Relaxed structures: P42/mnm TaO2(100) on I-42m Cu2ZnGeSe4(103)

4 cells of TaO2(100) on 1 of Cu2ZnGeSe4(103), with [001] along [010]; the film is strained by +1.4% and −2.5% in the plane and +0.3% along its normal. The learned potential PET-MAD placed the film on the substrate, for up to three pairs of terminations. DFT then relaxed up to 6 Å on each side of the interface, with the rest of the substrate held and the rest of the film rigid, and the same atoms of each slab alone.

The interface (16 Cu, 8 Ge, 40 O, 32 Se, 20 Ta and 8 Zn atoms), relaxed in r2SCAN+rVV10:
124
Lattice="5.5615 0 0 -2.7807 10.0298 0 0 0 51.2" pbc="T T F"
Se 1.697 5.04 6.854
Se 1.599 1.131 7.235
Cu 0.117 6.474 7.502
Zn 0.501 3.104 7.834
Se -1.55 7.571 8.498
Cu -2.479 9.873 8.563
Ge 2.862 5.474 8.888
Se 4.11 3.45 9.288
Cu 2.451 1.578 9.402
Se 1.324 9.819 10.053
Zn 0.03 7.756 10.405
Se 1.413 5.755 10.813
Cu -0.017 3.857 11.148
Se 1.37 1.951 11.519
Ge 0 0.022 11.952
Se -1.417 8.118 12.392
Cu 2.781 6.193 12.724
Se 4.198 4.312 13.085
Zn 2.781 2.335 13.495
Se 4.198 0.357 13.906
Cu 0 8.506 14.267
Se 1.363 6.581 14.599
Ge 0 4.648 15.039
Se 1.363 2.714 15.479
Cu 0 0.789 15.811
Se -1.364 8.938 16.173
Zn 2.781 6.96 16.583
Se -1.363 4.983 16.993
Cu 2.781 3.102 17.355
Se 4.144 1.177 17.686
Ge 0 9.273 18.127
Se 1.363 7.34 18.567
Cu 0 5.415 18.899
Se 1.417 3.534 19.26
Zn 0 1.556 19.671
Se -1.364 9.608 20.081
Cu 2.781 7.728 20.442
Se -1.417 5.802 20.774
Ge 2.781 3.869 21.214
Se 4.144 1.936 21.654
Cu 2.781 0.011 21.986
Se 1.417 8.16 22.348
Zn 0 6.182 22.758
Se 1.417 4.204 23.168
Cu 0 2.324 23.53
Se 1.363 0.399 23.862
Ge 2.781 8.495 24.302
Se -1.417 6.562 24.742
Cu 2.781 4.637 25.074
Se 4.15 2.709 25.416
Zn 2.744 0.712 25.872
Se 1.407 8.828 26.302
Cu -0.11 7.019 26.747
Se 1.304 5.003 26.915
Ge 0.032 3.004 27.316
Se 1.283 1.023 27.841
Se -1.684 7.427 28.523
Cu 2.391 9.362 28.559
Zn 2.964 5.189 28.709
Cu 3.146 1.403 29.199
Se 4.413 3.374 29.311
Ge 0.528 7.285 29.532
Se 0.918 9.524 30.46
Se 2.405 5.262 31.358
O -2.247 8.22 31.793
O 0.243 2.379 32.028
O 3.027 2.17 32.176
O 0.135 6.891 32.208
Ta 1.698 3.422 32.697
Ta 1.761 7.834 32.891
Ta 4.451 2.618 33.325
Ta -1.139 7.778 33.263
O 0.218 3.977 33.992
O 0.311 8.965 33.96
O 3.056 3.83 34.141
O 2.856 8.866 34.223
O 1.615 6.412 34.445
O 1.568 1.378 34.524
O 4.433 1.272 34.559
O -1.225 6.339 34.582
Ta 2.883 0.229 35.542
Ta 0.338 0.217 35.594
Ta 0.283 5.306 35.583
Ta 2.893 5.296 35.599
O 1.56 4.089 36.617
O 4.394 4.14 36.585
O -1.101 9.094 36.658
O 1.567 9.136 36.652
O 3.02 1.621 36.99
O 0.194 6.614 37.02
O 3 6.596 37.044
O 0.171 1.588 37.055
Ta 1.594 2.753 38.046
Ta 4.374 2.753 38.046
Ta -1.187 7.768 38.046
Ta 1.594 7.768 38.046
O 0.201 3.85 39.138
O 2.982 3.85 39.138
O 0.201 8.865 39.138
O 2.982 8.865 39.138
O 1.596 1.39 39.521
O 4.377 1.39 39.521
O -1.185 6.405 39.521
O 1.596 6.405 39.521
Ta 0.205 0.228 40.514
Ta 2.986 0.228 40.514
Ta 0.205 5.243 40.514
Ta 2.986 5.243 40.514
O 1.594 4.115 41.619
O 4.374 4.115 41.619
O -1.187 9.13 41.619
O 1.594 9.13 41.619
O 0.2 1.463 42.144
O 2.981 1.463 42.144
O 0.2 6.478 42.144
O 2.981 6.478 42.144
Ta 1.593 2.73 42.918
Ta 4.374 2.73 42.918
Ta -1.187 7.744 42.918
Ta 1.593 7.744 42.918
O 0.202 3.079 44.223
O 2.983 3.079 44.223
O 0.202 8.094 44.223
O 2.983 8.094 44.223

The strained slab of P42/mnm TaO2(100) alone (40 O and 20 Ta atoms), relaxed in r2SCAN+rVV10:
60
Lattice="5.5615 0 0 -2.7807 10.0298 0 0 0 25.6" pbc="T T F"
O 0.046 2.736 6.576
O 2.869 7.777 6.567
O 2.914 2.13 6.914
O 0.086 7.129 6.912
Ta 1.413 2.817 7.903
Ta -1.348 7.866 7.94
Ta 4.325 2.798 8.028
Ta 1.563 7.776 7.98
O 2.858 4.045 8.676
O 0.143 9.052 8.686
O 0.166 4.115 8.788
O 2.822 9.123 8.795
O 1.483 1.436 9.239
O 4.289 1.422 9.338
O 1.53 6.413 9.313
O -1.295 6.482 9.269
Ta 0.185 0.291 10.396
Ta 2.817 0.288 10.357
Ta 0.036 5.32 10.386
Ta 2.966 5.295 10.366
O 1.507 4.139 11.338
O 1.498 9.167 11.345
O 4.281 4.095 11.377
O -1.26 9.093 11.36
O 2.91 1.616 11.786
O 0.094 1.65 11.791
O 2.866 6.633 11.788
O 0.148 6.662 11.791
Ta 1.504 2.787 12.836
Ta 4.284 2.787 12.836
Ta -1.277 7.802 12.836
Ta 1.504 7.802 12.836
O 0.111 3.884 13.928
O 2.892 3.884 13.928
O 0.111 8.899 13.928
O 2.892 8.899 13.928
O 1.506 1.423 14.311
O 4.287 1.423 14.311
O -1.275 6.438 14.311
O 1.506 6.438 14.311
Ta 0.115 0.262 15.303
Ta 2.896 0.262 15.303
Ta 0.115 5.276 15.303
Ta 2.896 5.276 15.303
O 1.504 4.149 16.409
O 4.284 4.149 16.409
O -1.277 9.164 16.409
O 1.504 9.164 16.409
O 0.11 1.496 16.933
O 2.891 1.496 16.933
O 0.11 6.511 16.933
O 2.891 6.511 16.933
Ta 1.503 2.763 17.708
Ta 4.284 2.763 17.708
Ta -1.278 7.778 17.708
Ta 1.503 7.778 17.708
O 0.112 3.113 19.013
O 2.893 3.113 19.013
O 0.112 8.128 19.013
O 2.892 8.128 19.013

The interface (16 Cu, 8 Ge, 40 O, 32 Se, 20 Ta and 8 Zn atoms), relaxed in r2SCAN+rVV10:
124
Lattice="5.5615 0 0 -2.7807 10.0298 0 0 0 50.4" pbc="T T F"
Se -1.398 7.352 6.584
Se 4.109 3.466 7.11
Ge 3.246 5.54 7.581
Se 1.566 9.774 8.021
Cu 3.143 1.734 8.322
Zn 0.065 7.905 8.469
Se 1.338 5.754 8.931
Cu -0.227 3.874 9.139
Se 1.285 2.026 9.666
Ge -0.005 0.026 10.035
Se -1.397 8.147 10.488
Cu 2.772 6.23 10.801
Se 4.172 4.327 11.199
Zn 2.772 2.33 11.592
Se 4.198 0.357 12.012
Cu 0 8.506 12.373
Se 1.363 6.581 12.705
Ge 0 4.648 13.145
Se 1.363 2.714 13.585
Cu 0 0.789 13.917
Se -1.364 8.938 14.278
Zn 2.781 6.96 14.689
Se -1.363 4.983 15.099
Cu 2.781 3.102 15.461
Se 4.144 1.177 15.792
Ge 0 9.273 16.233
Se 1.363 7.34 16.673
Cu 0 5.415 17.005
Se 1.417 3.534 17.366
Zn 0 1.556 17.776
Se -1.364 9.608 18.187
Cu 2.781 7.728 18.548
Se -1.417 5.802 18.88
Ge 2.781 3.869 19.32
Se 4.144 1.936 19.76
Cu 2.781 0.011 20.092
Se 1.417 8.16 20.453
Zn 0 6.182 20.864
Se 1.417 4.204 21.274
Cu 0 2.324 21.636
Se 1.363 0.399 21.967
Ge 2.781 8.495 22.408
Se -1.417 6.562 22.848
Cu 2.781 4.637 23.18
Se 4.198 2.756 23.541
Zn 2.781 0.778 23.951
Se 1.417 8.83 24.362
Cu 0 6.95 24.723
Se 1.363 5.024 25.055
Ge -0.006 3.084 25.519
Se 1.377 1.18 25.977
Cu 2.716 9.34 26.305
Se -1.381 7.459 26.575
Zn 2.876 5.417 26.969
Se 4.169 3.394 27.493
Cu 2.61 1.647 27.98
Se 1.315 9.76 28.186
Ge 0.098 7.685 28.461
Se 1.172 5.575 28.719
Cu 0.129 3.413 29.279
Zn 0.116 0.148 30.006
Se 1.715 1.931 30.211
Se -1.568 7.797 30.187
Cu 2.761 5.894 30.296
O -0.084 4.092 31.336
O 0.532 9.231 31.545
O 2.857 4.697 31.763
O -2.651 9.82 31.994
Ta 1.39 3.68 32.586
Ta -1.033 8.823 32.59
Ta 4.319 3.904 32.875
Ta 1.616 8.842 33.084
O 2.916 2.584 33.545
O 0.092 7.509 33.536
O 3.118 7.561 33.456
O 0.033 2.473 33.551
O 1.595 0.127 34.109
O 1.537 5.097 34.069
O -1.192 5.209 34.21
O 4.297 0.157 34.358
Ta 2.861 6.363 35.105
Ta 0.264 1.341 35.179
Ta 2.853 1.373 35.173
Ta 0.289 6.344 35.155
O -1.212 7.525 36.134
O 4.348 2.502 36.152
O 1.54 2.576 36.166
O 1.596 7.561 36.216
O 0.155 0.014 36.623
O 0.147 5.029 36.624
O 2.977 5.029 36.589
O 2.954 0.06 36.661
Ta 1.56 3.872 37.623
Ta 4.341 3.872 37.623
Ta -1.22 8.887 37.623
Ta 1.56 8.887 37.623
O 0.168 2.775 38.715
O 2.949 2.775 38.715
O 0.168 7.789 38.715
O 2.948 7.789 38.715
O 1.562 0.22 39.098
O 4.343 0.22 39.098
O -1.218 5.235 39.098
O 1.562 5.235 39.098
Ta 0.172 1.382 40.091
Ta 2.953 1.382 40.091
Ta 0.172 6.397 40.091
Ta 2.953 6.397 40.091
O 1.56 2.51 41.196
O 4.341 2.51 41.196
O -1.22 7.524 41.196
O 1.56 7.524 41.196
O 0.167 0.147 41.721
O 2.948 0.147 41.721
O 0.167 5.162 41.721
O 2.948 5.162 41.721
Ta 1.56 3.895 42.495
Ta 4.341 3.895 42.495
Ta -1.221 8.91 42.495
Ta 1.56 8.91 42.495
O 0.168 3.546 43.8
O 2.949 3.546 43.8
O 0.168 8.561 43.8
O 2.949 8.561 43.8
